Relaxed surfaces of La2Ni2Cu (Cmcm)

Miller indices refer to the conventional cell with roughly a = 4.0 Å, b = 25.7 Å, c = 4.1 Å. A slab's termination, or an adsorbate's site, needn't be the most stable one. Unless it was free, the lattice is the bulk crystal's, which may come from another functional.

A (010) slab (2 Cu, 4 La and 4 Ni atoms), relaxed in r2SCAN:
10
Lattice="3.9301 0 0 0 4.0955 0 0 0 26.0755" pbc="T T F"
La 0 3.072 7.784
Ni 1.965 1.024 8.686
Ni 1.965 3.072 9.922
La 0 1.024 11.102
Cu 1.965 3.072 12.374
Cu 1.965 1.024 13.702
La 0 3.072 14.974
Ni 1.965 1.024 16.153
Ni 1.965 3.072 17.389
La 0 1.024 18.291
